Relaxed structures: Pd3Ta on amorphous ZrO2

The learned potential PET-MAD made the oxide and the electrode by melting and quenching. DFT then relaxed the atoms toward forces of 0.1 eV/Å.

A periodic stack of oxide and electrode (O84Pd59Ta19Zr42), relaxed in r2SCAN:
204
Lattice="10.5 0 0 0 10.5 0 0 0 26.6552" pbc="T T T"
O 3.03 7.13 0.109
Zr 0.832 5.919 0.215
Zr 9.146 9.202 0.534
Zr 9.74 2.263 0.739
O 7.741 7.587 0.741
O 3.22 0.143 0.833
Zr 6.567 0.938 0.895
O 0.017 0.304 1.016
O 5.025 2.519 1.049
O 0.266 4.117 0.961
O 10.494 7.612 1.093
O 7.774 2.701 1.329
O 4.986 8.331 1.405
Zr 6.514 4.37 1.741
O 4.652 5.421 1.653
O 2.37 2.433 1.782
O 7.595 9.843 1.783
O 1.837 5.886 2.102
Zr 1.673 0.026 2.171
O 2.241 8.612 2.26
Zr 3.619 7.084 2.448
Zr 6.812 7.98 2.497
O 5.625 0.752 2.845
O 10.223 2.395 2.834
O 7.416 5.774 2.823
Zr 1.212 3.968 2.924
Zr 4.096 2.272 3.035
Zr 0.562 7.482 3.128
O 8.836 7.801 3.425
O 0.18 9.544 3.437
O 5.819 3.534 3.541
O 10.332 5.477 3.551
O 2.558 0.789 3.81
O 5.17 7.306 3.756
O 3.084 3.905 3.884
O 8.202 0.781 4.336
O 2.316 7.168 4.362
Zr 8.711 6.004 4.571
O 7.023 9.013 4.564
Zr 6.166 0.502 4.766
Zr 9.663 2.265 4.803
Zr 9.213 9.531 4.832
O 0.871 3.342 4.939
O 4.513 1.797 5.043
O 8.43 3.943 5.099
O 10.293 7.52 5.38
O 4.649 9.701 5.431
Zr 6.26 3.951 5.452
O 6.786 6.002 5.47
O 10.391 0.559 5.649
Zr 2.938 0.309 5.729
Zr 5.618 7.844 5.683
Zr 2.719 3.715 5.957
Zr 1.695 7.314 6.232
O 6.751 2.021 6.266
O 4.604 4.358 6.372
O 2.023 9.266 6.593
O 1.908 5.369 6.696
O 2.552 1.91 6.87
O 4.056 7.282 6.931
Pd 9.167 3.964 7.618
Pd 9.674 1.051 7.72
Pd 7.3 6.455 7.692
Ta 6.953 1.282 8.008
Pd 6.702 9.213 8.08
Pd 9.356 8.854 8.262
Pd 5.16 4.565 8.639
Ta 4.844 7.117 8.668
Pd 2.224 5.231 8.846
Pd 1.431 9.64 8.806
Pd 1.826 1.898 8.905
Pd 10.066 6.216 8.993
Pd 4.617 1.928 9.104
Pd 4.223 9.691 9.352
Ta 0.262 3.732 9.611
Pd 8.45 2.356 9.71
Ta 7.799 7.528 9.914
Pd 7.787 4.914 9.99
Ta 9.812 0.204 10.21
Pd 6.452 0.379 10.483
Pd 3.01 7.531 10.639
Ta 6.09 3.117 10.842
Pd 0.052 8.156 10.815
Pd 3.321 3.833 10.907
Pd 5.391 5.832 11.054
Ta 2.215 9.974 11.224
Ta 5.469 8.57 11.345
Pd 1.23 5.62 11.388
Pd 1.217 1.893 11.477
Pd 8.145 9.253 11.779
Pd 4.017 1.286 11.86
Pd 9.674 3.887 11.878
Pd 8.315 1.564 12.223
Pd 8.389 6.337 12.273
Pd 0.069 10.172 12.736
Pd 4.909 3.648 13.138
Pd 3.467 6.052 13.064
Pd 3.672 8.97 13.123
Ta 1.266 7.621 13.217
Ta 6.096 0.909 13.303
Ta 2.019 3.677 13.267
Ta 6.229 5.942 13.511
Pd 6.555 8.628 13.815
Pd 7.581 3.703 13.948
Pd 0.066 5.395 13.984
Pd 9.382 8.069 14.013
Pd 2.249 0.848 14.053
Pd 10.254 2.208 14.075
Pd 8.351 0.075 14.515
Pd 4.673 10.187 15.249
Ta 3.916 2.422 15.32
Ta 2.649 5.209 15.425
Pd 5.006 7.21 15.407
Pd 2.513 8.095 15.423
Pd 7.765 6.649 15.569
Pd 0.339 9.861 15.585
Pd 5.54 4.478 15.704
Pd 6.542 1.756 15.843
Pd 9.371 4.119 16.04
Ta 0.075 7.033 16.135
Pd 1.375 2.573 16.297
Ta 9.332 1.507 16.43
Ta 6.917 9.327 16.443
Ta 2.485 0.11 16.781
Pd 3.55 3.713 17.539
Pd 9.304 8.819 17.544
Ta 7.163 3.809 17.649
Pd 1.036 5.158 17.593
Pd 3.468 6.419 17.609
Pd 4.593 1.159 17.748
Pd 6.158 6.256 17.737
Pd 4.378 8.918 17.674
Pd 8.898 5.998 18.028
Pd 1.57 8.454 17.992
Pd 7.658 0.777 18.195
Pd 0.422 0.567 18.275
Pd 9.687 3.159 18.471
Pd 6.989 8.573 18.81
O 6.424 3.366 19.351
O 4.275 4.961 19.942
O 2.955 2.087 20.14
O 5.021 0.635 20.236
O 0.704 7.111 20.281
Zr 6.176 6.123 20.405
O 1.011 0.488 20.548
O 7.772 1.265 20.499
O 1.54 4.637 20.479
O 8.101 5.307 20.466
Zr 2.787 6.332 20.62
Zr 0.264 9.103 20.573
Zr 4.658 3.041 20.691
Zr 10.136 5.474 20.655
O 9.945 3.26 20.758
Zr 3.167 0.035 20.947
Zr 7.911 3.158 20.995
O 6.505 8.097 21.049
O 2.547 8.662 20.978
Zr 6.659 10.216 21.106
O 8.875 9.333 21.276
Zr 1.427 2.693 21.355
O 4.566 6.747 21.646
O 6.164 4.405 21.745
O 3.285 3.557 22.148
O 5.646 2.114 22.399
O 2.384 0.929 22.627
O 9.907 5.896 22.59
O 2.328 6.082 22.614
O 4.962 9.839 22.553
O 0.4 8.703 22.75
O 8.356 3.071 23.018
Zr 5.274 7.835 23.14
O 7.362 0.067 23.29
O 0.886 3.466 23.286
Zr 8.856 9.086 23.29
O 7.302 7.73 23.582
Zr 6.056 3.88 23.73
Zr 1.647 7.564 23.822
O 9.94 0.334 23.93
Zr 2.67 4.351 23.895
Zr 5.184 0.892 24.049
Zr 9.635 4.643 24.126
O 3.524 8.2 24.12
O 7.58 5.145 24.191
O 4.638 5.311 24.16
Zr 1.45 0.352 24.39
Zr 8.434 1.578 24.451
O 4.134 2.714 24.564
O 1.25 5.803 24.843
O 3.479 0.318 25.027
O 6.559 2.212 24.955
O 8.976 8.533 25.325
O 1.501 9.078 25.322
O 5.495 7.504 25.445
O 9.457 2.998 25.477
Zr 7.58 6.808 25.498
O 1.385 1.789 25.771
O 9.459 5.844 25.799
O 5.664 10.407 26.035
O 2.945 4.321 26.113
Zr 4.479 5.769 26.255
Zr 3.913 9.045 26.258
O 8.4 0.706 26.398
Zr 3.237 2.144 26.459
O 6.455 5.171 26.508

A periodic stack of oxide and electrode (O84Pd59Ta19Zr42), relaxed in r2SCAN:
204
Lattice="10.5 0 0 0 10.5 0 0 0 26.8851" pbc="T T T"
Zr 7.241 0.647 0.056
Zr 7.235 5.58 0.401
Zr 2.143 3.252 0.481
O 3.447 6.893 1.034
O 2.823 1.371 1.062
Zr 9.314 3.149 1.157
O 5.569 0.948 1.313
Zr 9.316 8.709 1.258
O 0.448 2.058 1.406
O 0.604 4.537 1.398
Zr 2.164 8.523 1.605
O 0.304 7.056 1.742
O 8.357 0.215 1.796
O 3.369 3.829 2.033
O 8.604 5.048 2.01
O 5.911 5.267 1.958
O 7.528 2.792 2.088
O 0.446 9.616 2.197
O 8.06 7.861 2.486
O 3.316 9.921 2.639
Zr 3.989 5.688 2.725
Zr 3.885 1.482 2.841
Zr 0.395 0.911 3.126
Zr 0.075 5.577 3.176
Zr 7.299 1.074 3.346
Zr 7.066 4.399 3.484
O 2.592 7.586 3.522
O 6.009 9.885 3.58
O 9.375 1.995 3.741
O 5.513 2.311 3.658
O 5.144 7.219 3.728
O 2.097 1.737 3.821
O 1.815 5.089 4.116
Zr 7.19 8.29 4.254
Zr 4.186 9.023 4.277
O 5.055 4.702 4.371
O 8.348 10.069 4.418
O 9.32 4.66 4.484
O 10.361 7.145 4.508
O 4.128 0.648 4.934
O 7.266 6.108 4.876
O 7.326 2.875 4.97
O 0.535 0.102 5.088
Zr 1.673 7.443 5.469
O 2.684 9.213 5.678
Zr 2.301 0.887 5.849
Zr 5.385 2.718 5.823
Zr 9.259 2.861 5.819
O 5.587 8.337 5.819
Zr 5.326 6.224 5.859
O 0.804 2.791 5.989
O 3.284 6.227 6.017
Zr 2.056 4.346 6.061
Zr 9.149 6.179 6.081
O 8.33 8.084 6.053
Zr 9.416 9.861 6.119
O 3.392 2.805 6.169
O 0.678 5.815 6.572
O 8.821 1.165 6.731
O 5.699 4.436 6.817
Pd 5.609 10.386 6.776
O 0.397 8.503 6.887
O 8.757 4.397 6.997
Pd 1.023 0.759 8.581
Pd 3.624 0.077 8.736
Pd 6.226 1.757 8.714
Pd 3.207 5.385 8.669
Pd 8.677 10.398 8.723
Pd 3.364 2.74 8.765
Ta 0.458 8.748 8.786
Pd 0.356 6.165 8.895
Pd 8.304 7.6 8.877
Pd 0.747 3.438 8.993
Pd 5.9 4.474 8.964
Pd 5.518 7.224 9.001
Pd 2.852 8.075 8.989
Ta 6.063 9.706 9.094
Pd 8.679 4.514 9.18
Pd 9.92 1.441 10.667
Pd 4.61 1.492 10.925
Ta 1.916 2.136 10.929
Ta 7.355 3.252 10.902
Ta 4.295 4.099 10.907
Pd 7.341 0.655 11.018
Pd 1.826 4.853 10.957
Ta 9.147 6.452 11.011
Pd 3.879 6.616 11.081
Pd 1.155 7.427 11.144
Pd 9.471 9.134 11.051
Pd 4.261 9.235 11.061
Pd 1.654 10.098 11.063
Pd 6.831 8.442 11.278
Pd 6.47 5.755 11.364
Pd 9.845 3.914 11.596
Ta 5.61 10.435 12.905
Pd 5.884 2.583 13.033
Pd 0.519 1.034 13.194
Pd 8.537 2.132 13.203
Ta 5.137 7.482 13.229
Pd 3.279 1.346 13.339
Pd 10.409 5.86 13.339
Ta 0.15 8.524 13.311
Pd 1.766 3.702 13.374
Pd 7.835 4.691 13.383
Pd 2.538 6.467 13.355
Pd 8.055 7.344 13.419
Pd 2.864 9.102 13.395
Pd 8.315 10.03 13.353
Pd 4.613 4.761 13.669
Pd 6.706 0.97 15.125
Pd 9.892 3.653 15.079
Pd 6.329 6.097 15.259
Pd 1.111 9.953 15.297
Ta 9.372 0.961 15.412
Pd 6.208 8.85 15.384
Ta 1.675 2.163 15.481
Ta 6.833 3.506 15.51
Ta 2.735 4.977 15.511
Ta 3.909 10.187 15.531
Ta 9.035 6.085 15.602
Pd 1.03 7.02 15.577
Pd 3.893 7.423 15.59
Pd 8.951 8.75 15.614
Pd 4.352 2.44 15.655
Pd 5.567 0.375 17.544
Pd 8.055 1.717 17.504
Ta 5.128 5.686 17.465
Pd 2.205 8.924 17.461
Pd 2.743 0.994 17.553
Pd 0.164 2.565 17.567
Pd 8.198 4.486 17.556
Pd 7.359 7.083 17.552
Pd 10.342 10.393 17.632
Pd 2.723 3.727 17.697
Pd 10.184 7.67 17.779
Pd 5.67 3.25 17.932
Pd 2.627 6.39 17.927
Ta 7.824 9.569 17.947
Ta 0.3 5.113 18.006
Ta 4.664 8.483 18.123
O 0.261 5.105 19.846
O 8.093 9.322 19.806
O 4.247 8.821 19.947
Zr 10.056 8.479 20.315
O 5.475 2.864 20.575
Zr 2.256 6.013 20.739
O 2.282 3.911 20.839
Zr 6.201 9.293 20.773
O 1.588 8.037 20.862
O 8.721 3.258 20.994
O 9.339 7.018 21.369
Zr 2.817 9.671 21.427
O 10.116 10.088 21.456
Zr 0.012 3.825 21.597
O 6.377 7.554 21.576
O 2.74 1.208 21.748
Zr 3.804 2.918 21.678
O 7.095 0.485 21.756
Zr 7.029 2.617 21.855
O 3.731 6.106 22.084
O 4.663 9.798 22.208
O 1.049 5.597 22.409
O 0.402 2.296 22.808
O 6.156 4.354 22.928
Zr 5.642 6.355 23.012
Zr 9.067 0.035 23.08
O 5.286 2.027 23.123
Zr 9.45 6.464 23.243
O 1.971 9.663 23.201
O 9.497 4.415 23.387
O 8.329 1.911 23.584
O 3.126 3.525 23.559
Zr 1.853 1.307 23.848
Zr 5.55 0.122 23.86
O 9.561 8.491 23.861
O 7.59 6.565 24.007
O 7.4 9.797 24.005
Zr 2.435 5.531 24.163
O 5.426 8.035 24.255
O 0.122 0.254 24.488
O 3.606 0.53 24.662
O 4.441 5.582 24.737
O 0.435 6.555 24.709
O 2.712 7.539 24.728
Zr 0.913 8.688 24.744
Zr 9.68 2.873 24.776
Zr 5.192 3.489 24.798
Zr 7.376 8.181 25.28
O 1.096 2.486 25.426
O 5.984 1.585 25.517
O 6.597 4.279 26.011
Zr 4.299 7.801 26.027
O 5.71 9.706 26.025
O 1.921 5.007 26.074
O 3.824 2.869 26.18
O 9.444 4.407 26.3
O 8.696 1.99 26.433
O 8.386 9.52 26.488
Zr 4.205 0.766 26.621
O 8.777 6.994 26.686
O 6.162 7.161 26.669
O 0.707 8.382 26.707
Zr 0.21 6.035 26.766
O 3.234 9.329 26.872

A periodic stack of oxide and electrode (O84Pd59Ta19Zr42), relaxed in r2SCAN:
204
Lattice="10.5 0 0 0 10.5 0 0 0 26.7507" pbc="T T T"
Zr 3.816 0.823 0.081
O 2.155 2.41 0.101
O 4.705 5.715 0.194
Zr 6.827 9.722 0.216
Zr 6.875 2.542 0.295
O 8.78 3.502 0.275
Zr 3.052 4.406 0.267
O 4.745 2.768 0.4
O 0.76 8.396 0.579
O 0.005 1.077 0.792
O 7.891 0.918 0.991
O 2.321 10.427 1.02
O 8.742 9.088 1.077
O 5.455 0.401 1.247
O 2.01 5.959 1.17
O 7.024 6.295 1.202
O 9.788 6.099 1.609
O 0.531 3.612 1.786
Zr 5.083 6.948 1.776
O 3.74 8.425 1.937
Zr 1.624 1.823 2.147
O 6.359 8.618 2.105
O 6.809 3.37 2.163
Zr 8.941 4.093 2.304
O 3.147 3.962 2.353
Zr 1.706 8.847 2.352
Zr 9.213 0.227 2.456
O 3.59 1.391 2.538
Zr 8.325 7.431 2.468
Zr 4.948 2.851 2.991
Zr 1.519 5.114 3.046
O 0.781 0.186 3.082
Zr 4.759 10.024 3.053
O 9.954 8.64 3.246
O 9.244 2.236 3.256
O 7.99 5.496 3.404
O 5.075 6.367 3.643
O 1.744 7.127 3.636
O 5.753 1.144 3.904
O 2.961 9.754 3.968
O 10.221 4.595 4.095
O 8.176 10.352 4.117
O 1.531 2.395 4.325
O 7.906 7.621 4.573
O 4.485 3.459 4.75
O 5.513 9.215 4.877
O 2.144 5.074 5.136
Zr 1.784 0.367 5.206
Zr 10.049 2.678 5.163
Zr 8.681 5.717 5.275
Zr 5.586 7.211 5.336
Zr 9.505 8.995 5.316
Zr 6.756 0.246 5.511
O 10.242 0.69 5.565
Zr 1.84 7.062 5.666
O 10.187 6.946 5.84
O 1.109 9.016 5.811
O 8.427 3.75 5.882
Zr 3.017 3.408 6.108
O 6.736 5.729 6.17
O 3.787 7.231 6.18
O 2.904 1.41 6.462
O 7.988 9.492 6.529
O 6.703 1.835 6.695
O 0.618 3.219 6.939
Zr 6.578 3.8 7.088
O 4.579 3.917 7.294
Pd 7.581 6.668 8.347
Pd 8.401 1.611 8.449
Pd 4.474 7.621 8.421
Pd 7.14 9.354 8.523
Ta 0.126 2.943 8.766
Pd 10.148 5.633 8.818
Pd 2.467 1.981 8.957
Pd 0.24 0.259 9.141
Pd 2.381 5.578 9.074
Pd 1.851 8.402 9.245
Pd 9.63 8.25 9.275
Pd 4.015 10.135 9.286
Pd 7.917 4.18 9.432
Pd 4.544 3.57 9.498
Pd 6.174 1.113 10.095
Pd 5.778 5.834 10.057
Ta 5.772 8.483 10.487
Ta 8.504 10.264 10.473
Ta 8.306 6.538 10.885
Pd 8.469 2.277 11.142
Ta 2.384 3.929 11.076
Ta 0.862 6.722 11.06
Pd 3.506 7 11.051
Pd 10.244 4.268 11.157
Pd 3.811 1.623 11.315
Pd 0.969 1.662 11.353
Ta 6.203 3.687 11.51
Ta 2.808 9.724 11.48
Pd 0.262 9.216 11.564
Pd 7.533 8.601 12.474
Ta 6.08 0.412 12.574
Pd 6.089 6.127 12.71
Pd 9.072 0.373 12.913
Pd 4.731 8.541 12.956
Pd 8.515 4.919 13.217
Ta 3.628 5.468 13.165
Pd 9.769 7.337 13.295
Pd 2.102 7.863 13.343
Pd 0.958 5.242 13.421
Ta 10.233 2.735 13.501
Pd 4.938 2.849 13.538
Pd 2.313 2.858 13.501
Pd 1.144 0.084 13.725
Pd 7.551 2.419 13.673
Pd 3.739 0.435 13.805
Pd 7.293 7.178 14.82
Ta 6.39 4.499 14.978
Pd 8.428 9.536 15.101
Ta 4.515 6.978 15.257
Pd 5.646 9.579 15.273
Pd 3.806 4.18 15.638
Pd 0.388 8.607 15.582
Pd 10.003 1.197 15.724
Pd 8.766 3.615 15.745
Ta 9.465 6.106 15.736
Ta 1.885 6.409 15.742
Pd 0.974 3.9 15.785
Ta 2.9 9.427 15.864
Ta 7.327 1.262 16.015
Pd 2.174 1.5 15.961
Pd 4.846 1.593 16.056
Pd 6.252 6.082 17.077
Ta 7.231 8.484 17.199
Pd 5.832 3.533 17.54
Pd 4.653 8.389 17.708
Pd 0.93 10.368 17.713
Pd 3.643 5.788 17.78
Pd 8.848 10.325 17.841
Pd 9.624 7.672 17.863
Pd 1.968 7.944 17.895
Ta 2.952 3.233 18.012
Pd 8.661 5.11 17.983
Pd 0.952 5.318 18.013
Pd 3.492 0.456 18.122
Pd 8.226 2.378 18.115
Pd 0.563 2.516 18.148
Pd 6.216 0.15 18.16
Pd 7.263 7.107 19.37
O 3.397 3.597 19.885
O 0.978 6.394 19.921
O 9.955 2.368 20.165
O 4.41 0.641 20.283
O 6.407 3.159 20.292
Zr 10.293 0.257 20.421
O 9.398 8.877 20.427
O 1.554 9.821 20.362
Zr 2.599 5.524 20.641
Zr 3.443 9.352 20.601
O 3.539 7.314 20.855
O 6.303 6.159 21.149
Zr 9.944 6.987 21.063
Zr 4.767 2.362 21.164
O 9.169 5.058 21.449
Zr 7.475 9.151 21.431
Zr 7.199 4.414 21.567
O 5.376 8.873 21.764
O 8.516 0.307 21.857
Zr 10.203 3.181 21.948
O 1.231 4.571 21.944
O 0.563 1.21 22.125
O 0.854 7.632 22.362
Zr 4.996 6.87 22.545
O 8.449 7.703 22.471
O 3.456 5.545 22.59
O 3.009 10.098 22.647
O 3.312 2.626 22.656
O 5.623 3.925 22.707
O 5.689 1.3 22.829
O 8.38 2.88 22.859
Zr 2.032 1.288 23.485
O 6.956 9.574 23.514
Zr 8.002 1.001 23.802
Zr 4.895 9.978 23.806
Zr 2.051 4.767 23.889
O 3.916 8.099 23.879
Zr 1.821 8.352 23.88
O 6.47 6.506 23.986
O 0.897 3.001 24.054
Zr 5.102 2.839 24.296
Zr 8.209 7.927 24.485
O 3.778 1.207 24.755
O 1.397 10.21 24.822
O 1.824 6.588 24.858
O 9.654 1.394 25.039
O 3.575 4.09 24.997
O 10.294 8.158 24.979
O 6.563 1.388 25.261
O 8.419 9.842 25.364
O 6.487 3.916 25.463
O 8.779 6.215 25.624
O 4.927 9.787 25.843
O 0.993 4.625 25.965
Zr 6.691 5.848 25.974
O 6.765 7.955 25.988
Zr 10.301 9.956 26.141
Zr 0.067 2.789 26.233
Zr 0.242 6.546 26.5

A periodic stack of oxide and electrode (O84Pd59Ta19Zr42), relaxed in r2SCAN:
204
Lattice="10.5 0 0 0 10.5 0 0 0 26.0173" pbc="T T T"
Zr 7.149 8.425 0.026
Zr 7.455 5.101 0.079
Zr 6.387 1.597 0.246
O 8.489 2.597 0.214
Zr 3.708 9.421 0.247
O 7.798 10.336 0.329
Zr 3.901 5.636 0.504
O 8.135 6.936 1.123
O 4.601 1.566 1.276
O 0.22 3.548 1.433
O 3.442 7.498 1.368
O 10.311 8.732 1.411
O 5.572 9.079 1.397
O 2.354 10.064 1.492
O 10.028 0.825 1.734
O 3.001 4.146 1.804
O 0.296 6.241 1.875
O 7.721 4.278 1.951
O 5.251 5.877 2.21
O 7.123 1.495 2.296
Zr 8.929 2.567 2.359
Zr 3.637 2.321 2.782
Zr 0.819 10.162 2.798
Zr 1.2 4.702 2.894
Zr 9.318 7.285 2.888
Zr 6.432 10.131 2.993
Zr 4.141 7.38 3.248
O 1.918 1.382 3.333
O 8.077 8.999 3.258
Zr 6.5 4.923 3.479
O 10.217 3.462 3.794
O 2.696 6.094 3.847
O 5.026 3.493 3.878
O 4.798 0.887 3.982
O 8.061 6.08 4.005
O 10.466 8.582 4.109
O 5.262 8.844 4.095
O 0.096 5.95 4.449
O 2.667 8.713 4.353
O 10.214 0.637 4.512
O 7.68 3.365 4.451
O 2.332 3.579 4.54
O 7.316 0.413 4.808
O 5.253 6.043 4.978
Zr 6.136 2.085 5.145
Zr 0.952 2.086 5.192
Zr 8.852 9.689 5.192
Zr 1.403 7.359 5.31
Zr 9.175 4.704 5.371
Zr 3.697 4.73 5.562
Zr 4.044 9.868 5.552
O 7.846 8.074 5.93
O 2.422 0.851 6.051
O 10.268 3.335 6.264
O 4.897 3.219 6.427
O 2.424 5.995 6.379
O 5.225 0.76 6.517
O 7.419 4.997 6.594
O 4.883 8.411 6.629
Zr 6.309 7.081 6.658
Pd 9.693 7.872 7.304
Pd 1.722 8.76 7.713
Ta 2.248 0.808 8.004
Ta 4.87 1.922 8.052
Pd 7.645 1.685 8.207
Pd 10.423 2.338 8.165
Pd 10.148 5.203 8.335
Ta 7.65 4.327 8.391
Pd 5.055 4.633 8.495
Pd 2.675 6.117 8.537
Pd 7.583 9.423 8.575
Ta 10.096 10.311 8.648
Pd 2.494 3.369 8.824
Pd 4.188 9.682 8.79
Pd 7.851 6.866 9.064
Ta 0.518 7.314 9.522
Pd 5.171 7.177 9.598
Ta 6.239 0.046 10.336
Pd 6.087 2.681 10.268
Pd 1.682 9.726 10.397
Pd 3.558 1.383 10.513
Pd 9.164 3.677 10.539
Ta 0.917 1.869 10.591
Pd 8.751 1.076 10.761
Ta 3.844 4.702 10.775
Pd 1.175 4.851 10.773
Pd 9.293 8.935 10.828
Pd 6.678 5.181 10.887
Pd 2.72 7.104 11.04
Pd 9.287 6.33 11.259
Pd 4.3 9.191 11.392
Ta 6.875 7.846 11.474
Pd 5.253 1.153 12.587
Pd 2.472 2.815 12.601
Ta 7.589 2.92 12.633
Ta 0.677 7.803 12.616
Pd 0.171 10.421 12.626
Pd 5.049 6.468 12.783
Pd 10.172 2.446 12.873
Pd 5.116 3.757 12.855
Ta 2.738 0.114 12.983
Pd 7.773 0.15 13.075
Ta 10.324 4.98 13.157
Pd 2.39 5.471 13.272
Pd 7.645 5.524 13.355
Pd 8.772 8.118 13.574
Pd 5.606 9.153 13.629
Pd 3.031 8.1 13.694
Pd 6.512 2.034 14.847
Pd 1.327 1.35 14.889
Pd 8.803 3.481 14.944
Pd 0.631 9.078 14.956
Ta 9.22 0.896 15.093
Pd 3.618 3.571 15.132
Pd 4.049 0.863 15.158
Pd 0.986 4.109 15.343
Ta 6.108 4.611 15.271
Pd 6.583 7.241 15.316
Pd 9.413 6.055 15.472
Pd 4.008 6.259 15.489
Ta 1.462 6.651 15.591
Ta 4.24 8.884 15.886
Pd 6.789 10.014 15.882
Ta 8.765 8.511 16.165
Pd 2.16 10.149 16.965
Pd 10.498 2.392 17.135
Pd 5.254 2.889 17.199
Pd 7.823 4.211 17.187
Pd 7.853 1.475 17.289
Ta 2.658 2.183 17.316
Pd 2.667 4.755 17.521
Pd 9.949 10.223 17.46
Pd 5.421 5.617 17.558
Pd 4.736 0.283 17.735
Pd 0.148 7.367 17.687
Pd 2.884 7.574 17.658
Pd 8.012 6.792 17.76
Pd 5.721 8.247 17.819
O 2.451 2.051 19.278
O 6.964 5.524 19.336
O 7.117 1.843 19.444
O 10.172 3.261 19.413
O 5.936 9.871 19.56
O 10.421 10.184 19.666
O 2.263 4.928 19.807
Zr 7.776 -0.001 19.87
O 2.841 7.645 19.923
O 10.309 6.934 20.035
Zr 0.441 1.588 20.107
Zr 6.98 3.66 20.142
O 4.909 3.916 20.123
Zr 0.298 5.011 20.165
Zr 0.918 8.572 20.326
O 5.358 7.372 20.432
Zr 4.264 9.168 20.52
Zr 3.885 5.843 20.722
Zr 7.323 6.751 20.9
O 8.099 8.65 20.879
Zr 3.6 2.569 20.952
O 9.151 1.35 21.134
O 8.555 4.883 21.209
O 4.418 0.778 21.283
O 2.333 9.548 21.477
O 1.639 1.941 21.8
O 6.656 3.002 22.036
O 0.64 4.845 22.118
O 7.109 0.098 22.22
O 3.412 4.293 22.152
O 5.708 5.771 22.275
O 0.115 8.771 22.315
O 3.066 6.88 22.511
O 4.742 8.954 22.512
O 8.291 6.942 22.755
Zr 8.264 1.793 22.898
Zr 8.583 8.988 22.939
Zr 5.265 0.348 23.234
Zr 9.355 5.293 23.176
Zr 2.017 8.632 23.347
O 4.109 2.2 23.413
O 9.538 3.2 23.586
Zr 2.177 5.298 23.628
Zr 2.109 1.687 23.745
Zr 5.604 3.852 23.658
Zr 5.138 7.208 23.679
O 0.569 6.623 23.843
O 9.125 0.229 23.937
O 7.395 4.732 24.085
O 6.685 8.583 24.061
O 2.914 10.386 24.121
O 6.601 1.867 24.209
O 1.706 3.518 24.532
O 4.181 5.264 24.456
O 3.626 7.98 24.803
O 9.064 8.337 25.067
O 0.644 1.289 25.196
O 1.052 8.898 25.174
O 5.217 0.046 25.295
O 9.533 5.254 25.406
Zr 10.355 3.177 25.551
O 5.956 6.626 25.65
O 2.016 5.91 25.758
O 5.805 3.747 25.893
Zr 0.24 7.083 25.92
Zr 9.898 10.213 25.872
